Relaxed point defects in LiNi15Th16N32 (I4/m)

Each is one defect in a periodic cell, named by the atoms that it adds and removes. Nearby atoms may have rearranged, and its site needn't be the most stable one. Unless it was free, the lattice is the bulk crystal's, which may come from another functional.

One N vacancy (LiN31Ni15Th16), relaxed in r2SCAN:
63
Lattice="5.4625 5.4625 -6.8565 5.4625 5.4625 6.8565 5.4625 -5.4625 6.8565" pbc="T T T"
Ni 5.466 5.454 -3.476
Ni 2.729 2.718 -3.405
N 4.233 3.954 -3.435
N 6.946 4.212 -3.398
Th 5.465 2.734 -1.7
Th 8.176 5.473 -1.694
Ni 5.457 0.006 0
N 4.004 1.312 0
N 6.892 1.3 0
N 9.704 1.491 0
Ni 2.745 2.745 0
Ni 8.224 2.746 0
N 6.745 4.01 0
N 9.437 4.218 0
Ni 5.46 5.451 0
N 6.881 6.759 0
N 9.651 6.895 0
Ni 8.186 8.182 0
Li 10.831 10.823 0
Th 2.803 -0.065 1.739
Th 8.192 -0.017 1.688
Th 5.465 2.734 1.7
Th 8.176 5.473 1.694
Th 10.92 8.181 1.689
Th 10.867 2.78 1.754
N 4.198 -1.475 3.361
N 6.959 -1.239 3.419
Ni 5.473 0.003 3.425
N 9.425 1.224 3.431
N 6.691 1.497 3.422
N 12.161 1.478 3.364
Ni 2.729 2.718 3.405
Ni 8.182 2.715 3.431
N 4.233 3.954 3.435
N 6.946 4.212 3.398
N 12.422 4.224 3.437
Ni 10.935 5.465 3.431
N 9.439 6.701 3.387
N 12.153 6.96 3.435
Ni 13.644 8.177 3.425
N 3.977 1.239 3.47
N 9.661 3.988 3.495
Ni 5.466 5.454 3.476
Th 5.404 -2.683 5.103
Th 8.209 -0.012 5.149
Th 8.265 5.398 5.117
Th 5.458 2.718 5.167
Th 10.938 2.706 5.177
Th 13.654 5.446 5.168
N 6.688 -1.596 6.857
N 9.529 -1.291 6.857
Ni 5.471 -0.035 6.857
N 6.911 1.262 6.857
N 9.624 1.403 6.857
Ni 8.194 2.732 6.857
N 12.229 4.036 6.857
N 6.884 4.14 6.857
N 9.566 4.083 6.857
N 14.918 4.073 6.857
Th 10.938 2.706 8.536
Th 8.209 -0.012 8.564
N 9.425 1.224 10.282
N 12.161 1.478 10.349
